Relaxed structures from a DFT study of the aqueous equilibrium [SnCl2(H2O)2] ⇌ [SnCl2(OH)]⁻ + H2O + H⁺

They can include metastable forms and fragments. Learned potentials proposed many of the starting structures.

A dissolved species (2 Cl, 4 H, 2 O and 1 Sn atoms, singlet), relaxed in B3LYP-D4 in a continuum of water:
9
pbc="F F F"
Sn 0.462 -0.359 -0.094
Cl -1.136 1.157 1.157
Cl -0.727 -0.16 -2.317
O -1.315 -2.132 0.509
O 1.579 1.896 -0.672
H -1.847 -1.862 1.277
H -0.89 -2.963 0.78
H 1.329 2.591 -0.04
H 2.546 1.831 -0.599

A dissolved species (2 Cl, 2 H, 1 O and 1 Sn atoms, singlet), relaxed in B3LYP-D4 in a continuum of water:
6
pbc="F F F"
Sn 0.081 0.233 -1.478
Cl 2.333 -0.474 -0.602
Cl -0.985 -2.022 -1.168
O -0.653 0.699 0.736
H -0.312 1.537 1.097
H -0.465 0.027 1.415

A dissolved species (2 Cl, 6 H, 3 O and 1 Sn atoms, singlet), relaxed in B3LYP-D4 in a continuum of water:
12
pbc="F F F"
Sn -0.17 -1.14 -0.127
Cl 2.474 -0.899 0.041
Cl -2.669 0.045 0.438
O -0.044 -0.749 2.34
O 0.093 1.218 -0.125
O -0.176 -0.348 -2.563
H -0.807 -0.209 2.613
H -0.749 1.565 0.231
H -0.014 -1.08 -3.182
H 0.74 -0.254 2.632
H 0.522 0.301 -2.753
H 0.799 1.55 0.456

A dissolved species (2 Cl, 2 H, 1 O and 1 Sn atoms, singlet), relaxed in B3LYP-D4 in a continuum of water:
6
pbc="F F F"
Sn 0.442 -1.261 -0.525
Cl -2.064 -1.319 -0.739
Cl 0.463 -1.572 1.969
O 0.198 1.072 -0.086
H 1.01 1.489 0.254
H -0.049 1.591 -0.872

A dissolved species (2 Cl, 2 H, 1 O and 1 Sn atoms, singlet), relaxed in B3LYP-D4 in a continuum of water:
6
pbc="F F F"
Sn 0.036 -0.666 -1.268
Cl -2.416 -0.354 -0.807
Cl 0.479 1.755 -1.784
O 0.4 -0.083 1.014
H 1.326 0.147 1.209
H 0.175 -0.798 1.636

A dissolved species with 12 outer waters (2 Cl, 28 H, 14 O and 1 Sn atoms, singlet), relaxed in B3LYP-D4 in a continuum of water:
45
pbc="F F F"
Sn 0.388 1.476 1.026
Cl 0.462 3.394 2.793
Cl -1.408 2.649 -0.352
O -1.591 0.229 2.201
O 2.109 2.616 -0.469
H -1.576 0.52 3.146
H -1.197 -0.678 2.162
H 2.722 3.124 0.118
H 2.598 1.819 -0.794
O 1.243 0.608 -3.692
H 0.429 0.293 -3.247
H 1.949 0.432 -3.034
O 3.4 4.113 1.427
H 2.663 4.012 2.059
H 4.16 3.701 1.868
O -3.057 -1.645 -1.336
H -2.655 -2.442 -0.924
H -3.405 -1.117 -0.578
O -0.39 -2.157 1.61
H 0.181 -1.864 0.851
H 0.215 -2.552 2.256
O -0.971 -0.087 -2.082
H -1.176 0.771 -1.665
H -1.754 -0.666 -1.874
O -3.924 -0.061 0.768
H -3.129 0.072 1.339
H -4.572 -0.501 1.338
O 0.962 -1.465 -0.67
H 0.939 -2.359 -1.09
H 0.272 -0.951 -1.159
O -1.405 1.421 4.661
H -0.787 2.102 4.332
H -0.905 0.943 5.341
O 2.965 0.215 -1.474
H 2.351 -0.473 -1.11
H 3.85 -0.18 -1.467
O 0.5 -3.971 -1.739
H 1.087 -4.69 -1.461
H -0.311 -4.072 -1.187
O -1.739 -3.801 -0.124
H -2.238 -4.538 0.26
H -1.324 -3.324 0.635
O 1.29 3.371 -3.097
H 1.224 2.439 -3.403
H 1.555 3.273 -2.16

A dissolved species with 12 outer waters (2 Cl, 26 H, 13 O and 1 Sn atoms, singlet), relaxed in B3LYP-D4 in a continuum of water:
42
pbc="F F F"
Sn 1.339 2.491 -2.736
Cl 3.087 1.526 -1.089
Cl 1.516 0.534 -4.336
O -0.376 1.512 -1.689
H -0.618 1.939 -0.817
H -0.515 0.516 -1.574
O 3.246 -1.405 0.431
H 3.017 -2.174 -0.152
H 3.202 -0.624 -0.15
O -2.707 0.583 1.642
H -2.124 1.318 1.349
H -2.133 -0.214 1.585
O -4.689 0.256 -0.188
H -4.942 1.142 -0.489
H -3.97 0.407 0.483
O 0.859 -2.373 -2.92
H 0.187 -1.947 -2.329
H 1.239 -1.618 -3.404
O -0.928 2.522 0.709
H -0.054 2.365 1.159
H -1.11 3.471 0.79
O 2.656 -3.496 -1.221
H 1.996 -3.117 -1.861
H 2.188 -4.219 -0.776
O -0.903 -1.032 -1.355
H -0.903 -1.265 -0.393
H -1.844 -1.127 -1.656
O -3.496 -1.238 -2.132
H -3.644 -0.815 -2.991
H -3.971 -0.665 -1.475
O 1.439 -0.772 2.298
H 2.13 -1.08 1.645
H 1.74 -1.068 3.17
O 1.481 1.909 1.742
H 1.45 0.957 2.017
H 2.034 1.907 0.936
O -0.956 -1.558 1.328
H -0.083 -1.342 1.746
H -1.172 -2.461 1.606
O 2.49 3.516 3.771
H 2.129 2.949 3.051
H 1.712 3.791 4.278

A dissolved species with 12 outer waters (2 Cl, 30 H, 15 O and 1 Sn atoms, singlet), relaxed in B3LYP-D4 in a continuum of water:
48
pbc="F F F"
Sn -0.062 -2.565 -0.88
Cl -2.521 -1.661 -1.012
Cl -0.67 -4.715 -2.041
O -0.551 -3.588 1.103
O 1.435 -0.02 -2.786
H -1.531 -3.778 1.242
H -0.289 -2.976 1.848
H 1.825 0.14 -1.896
H 1.73 0.74 -3.347
O 0.131 -1.688 2.847
H -0.018 -1.741 3.803
H -0.504 -1.009 2.495
O -0.979 1.038 -2.211
H -1.638 0.341 -2.047
H -0.137 0.556 -2.443
O 4.348 2.243 -0.691
H 3.593 1.647 -0.445
H 4.563 2.729 0.119
O -3.152 -3.927 1.408
H -3.39 -3.479 2.262
H -3.457 -3.322 0.711
O -0.187 1.852 0.254
H -0.266 2.809 0.384
H -0.53 1.666 -0.66
O 2.256 0.599 -0.2
H 1.437 1.079 0.061
H 2.376 -0.124 0.465
O 3.538 3.832 -2.761
H 3.032 4.571 -2.39
H 3.821 3.296 -1.976
O -3.758 -2.748 3.79
H -3.65 -1.763 3.776
H -3.141 -3.059 4.47
O -3.506 -0.023 3.632
H -2.806 0.102 2.947
H -3.144 0.374 4.439
O -0.743 2.893 -4.241
H -0.968 2.27 -3.511
H -0.927 3.775 -3.885
O 1.977 2.184 -4.354
H 2.501 2.806 -3.795
H 1.057 2.531 -4.341
O -1.598 0.008 1.669
H -1.981 -0.503 0.929
H -1.116 0.755 1.231
O 2.583 -1.424 1.62
H 3.268 -1.215 2.272
H 1.748 -1.506 2.139

A dissolved species (2 Cl, 1 H, 1 O and 1 Sn atoms, charge -1, singlet), relaxed in B3LYP-D4 in a continuum of water:
5
pbc="F F F"
Sn 0.004 -0.609 1.066
Cl -0.894 1.813 1.103
Cl 2.309 0.1 0.14
O -0.788 -1.007 -0.833
H -0.631 -0.297 -1.476

A dissolved species (2 Cl, 3 H, 2 O and 1 Sn atoms, charge -1, singlet), relaxed in B3LYP-D4 in a continuum of water:
8
pbc="F F F"
Sn 0.252 1.32 0.493
Cl -2.389 -0.336 0.95
Cl 2.726 1.302 -0.316
O 0.549 -1.077 0.848
O -0.34 0.957 -1.475
H -0.416 -1.281 0.895
H 0.882 -1.54 0.059
H -1.263 0.654 -1.454

A dissolved species (2 Cl, 1 H, 1 O and 1 Sn atoms, charge -1, singlet), relaxed in B3LYP-D4 in a continuum of water:
5
pbc="F F F"
Sn -0.498 0.927 -0.158
Cl -0.048 -0.07 -2.478
Cl 2.013 1.168 0.464
O -0.648 -1.027 0.608
H -0.819 -0.998 1.563

A dissolved species (2 Cl, 3 H, 2 O and 1 Sn atoms, charge -1, singlet), relaxed in B3LYP-D4 in a continuum of water:
8
pbc="F F F"
Sn -0.055 1.326 -0.29
Cl 2.244 -0.318 1.174
Cl -2.369 1.287 -1.46
O 0.12 -1.036 -0.867
O -0.976 0.727 1.482
H 0.381 -1.191 -1.791
H -0.276 0.405 2.074
H 0.93 -1.201 -0.323

A dissolved species with 12 outer waters (2 Cl, 25 H, 13 O and 1 Sn atoms, charge -1, singlet), relaxed in B3LYP-D4 in a continuum of water:
41
pbc="F F F"
Sn 1.467 0.842 3.206
Cl 1.171 3.303 2.339
Cl 3.775 0.602 2.066
O 0.447 0.091 1.517
H 0.727 0.507 0.684
O -1.872 -1.199 -1.51
H -1.722 -0.221 -1.454
H -2.612 -1.36 -0.879
O -2.105 -3.452 1.773
H -1.297 -3.084 1.335
H -1.952 -3.336 2.723
O -1.639 1.513 -1.123
H -1.909 1.377 -0.186
H -0.715 1.855 -1.063
O 1.938 -1.99 -1.582
H 1.317 -1.973 -2.347
H 1.341 -2.185 -0.823
O 0.933 2.523 -0.891
H 1.607 1.806 -0.984
H 1.018 2.82 0.035
O -0.111 -2.031 -3.485
H -0.82 -1.786 -2.848
H -0.114 -1.321 -4.144
O -2.172 0.807 1.518
H -2.223 1.604 2.092
H -1.224 0.513 1.578
O -0.065 -2.274 0.354
H 0.154 -1.459 0.882
H -0.678 -1.93 -0.338
O 4.88 1.249 -2.701
H 5.485 0.494 -2.74
H 4.155 0.957 -2.098
O 2.815 0.519 -1.022
H 2.482 -0.396 -1.231
H 3.135 0.474 -0.099
O -3.649 -1.399 0.64
H -3.204 -2.147 1.102
H -3.232 -0.598 1.029
O -1.996 3.114 3.084
H -2.479 3.87 2.715
H -1.057 3.297 2.878

A dissolved species with 12 outer waters (2 Cl, 27 H, 14 O and 1 Sn atoms, charge -1, singlet), relaxed in B3LYP-D4 in a continuum of water:
44
pbc="F F F"
Sn 0.672 -2.384 0.452
Cl -1.551 -2.738 1.698
Cl -0.572 -2.802 -2.099
O 0.272 -0.313 0.356
O 1.639 -1.867 2.949
H 0.832 0.125 -0.321
H 1.498 -0.889 3.018
H 2.601 -1.978 2.895
O -3.27 -1.043 -2.114
H -3.445 -0.849 -1.16
H -2.497 -1.644 -2.098
O 1.731 1.215 -1.606
H 1.278 0.758 -2.358
H 1.152 1.981 -1.376
O -1.689 1.508 0.501
H -0.997 0.791 0.447
H -1.606 1.851 1.422
O 1.028 0.78 2.698
H 1.868 1.275 2.539
H 0.754 0.446 1.799
O -1.145 2.374 3.091
H -1.703 1.973 3.773
H -0.326 1.814 3.065
O -0.058 3.219 -0.932
H -0.7 2.679 -0.407
H 0.302 3.862 -0.303
O -2.109 1.17 -3.217
H -2.58 1.376 -4.039
H -2.595 0.396 -2.829
O -3.604 -0.464 0.557
H -3.002 0.322 0.571
H -3.058 -1.173 0.95
O 0.333 -0.066 -3.574
H -0.532 0.41 -3.515
H 0.142 -0.942 -3.182
O -0.446 -5.882 -1.096
H -0.481 -4.966 -1.439
H 0.485 -6.009 -0.858
O 3.752 0.301 -0.03
H 3.024 0.599 -0.629
H 3.466 -0.567 0.293
O 3.406 2.035 2.066
H 4.111 1.903 2.718
H 3.619 1.414 1.324
